Relaxed surfaces of KMg2FeAlSi3O12 (P1)

Miller indices refer to the conventional cell with roughly a = 5.3 Å, b = 5.3 Å, c = 10.4 Å, alpha = 86.2°, beta = 81.3°, gamma = 60.5°. A slab's termination, or an adsorbate's site, needn't be the most stable one. Unless it was free, the lattice is the bulk crystal's, which may come from another functional.

A (001) slab (2 Al, 2 Fe, 2 K, 4 Mg, 24 O and 6 Si atoms, net moment 7.4 μB), relaxed in r2SCAN with the first 19 atoms held:
40
Lattice="5.2344 0 0 2.5819 4.5947 0 0 0 33.8814" pbc="T T F"
Mg 5.997 1.484 12.618
Mg 3.365 3.113 12.627
Fe 5.922 4.581 12.608
O 1.849 0.018 13.582
O 4.201 1.499 13.786
O 6.853 3.016 13.8
Si 4.173 1.478 15.4
Si 6.797 3.02 15.403
O 5.496 2.233 15.992
O 2.881 2.267 16.013
O 6.766 4.548 15.989
K 4.153 4.56 17.868
O 4.525 0.044 19.351
O 2.691 1.911 19.38
O 5.21 2.585 19.401
Si 4.149 1.499 19.926
Al 6.774 3.057 19.961
O 4.105 1.481 21.596
O 6.731 3.051 21.732
K 5.198 0.032 8.43
O 2.593 0.08 9.209
O 1.291 2.289 9.185
O 3.839 2.323 9.211
Si 2.572 1.562 9.829
Al 5.2 3.105 9.906
O 2.512 1.567 11.466
O 5.144 3.081 11.636
O 7.474 4.594 11.7
O 3.8 4.542 21.841
Mg 2.309 1.44 22.731
Mg 4.916 3.06 22.734
Fe 7.497 4.525 22.719
O 5.989 4.568 23.641
O 5.729 1.432 23.843
O 3.138 3.021 23.857
Si 5.689 1.442 25.492
Si 3.077 3.006 25.499
O 1.777 2.204 26.009
O 4.398 2.245 26.027
O 3.04 4.522 26.047
